Relaxed crystal structures

Fe4Zn (Fmmm), relaxed in r2SCAN:
{"group": "Fmmm", "cell": {"a": 2.98, "b": 3.982, "c": 20.367}, "sites": [["Fe", "8i", 0, 0, 0.2007], ["Fe", "8i", 0, 0, 0.397], ["Zn", "4a", 0, 0, 0]]}

TcFe4 (Fmmm), relaxed in r2SCAN:
{"group": "Fmmm", "cell": {"a": 2.98, "b": 4.104, "c": 20.25}, "sites": [["Tc", "4a", 0, 0, 0], ["Fe", "8i", 0, 0, 0.2015], ["Fe", "8i", 0, 0, 0.396]]}

TcFe8 (Fmmm), relaxed in r2SCAN:
{"group": "Fmmm", "cell": {"a": 2.953, "b": 4.076, "c": 36.259}, "sites": [["Tc", "4a", 0, 0, 0], ["Fe", "8i", 0, 0, 0.1133], ["Fe", "8i", 0, 0, 0.2226], ["Fe", "8i", 0, 0, 0.3321], ["Fe", "8i", 0, 0, 0.4415]]}

CrFe4 (Fmmm), relaxed in r2SCAN:
{"group": "Fmmm", "cell": {"a": 2.864, "b": 3.996, "c": 20.173}, "sites": [["Cr", "4a", 0, 0, 0], ["Fe", "8i", 0, 0, 0.1999], ["Fe", "8i", 0, 0, 0.4004]]}

VFe4 (Fmmm), relaxed in r2SCAN:
{"group": "Fmmm", "cell": {"a": 2.918, "b": 3.979, "c": 20.337}, "sites": [["V", "4a", 0, 0, 0], ["Fe", "8i", 0, 0, 0.2005], ["Fe", "8i", 0, 0, 0.398]]}

Fe4Ag (Fmmm), relaxed in r2SCAN:
{"group": "Fmmm", "cell": {"a": 3.021, "b": 4.188, "c": 20.649}, "sites": [["Ag", "4a", 0, 0, 0], ["Fe", "8i", 0, 0, 0.2028], ["Fe", "8i", 0, 0, 0.3895]]}

Fe4Pd (Fmmm), relaxed in r2SCAN:
{"group": "Fmmm", "cell": {"a": 3.07, "b": 4.152, "c": 19.859}, "sites": [["Pd", "4a", 0, 0, 0], ["Fe", "8i", 0, 0, 0.2014], ["Fe", "8i", 0, 0, 0.3943]]}
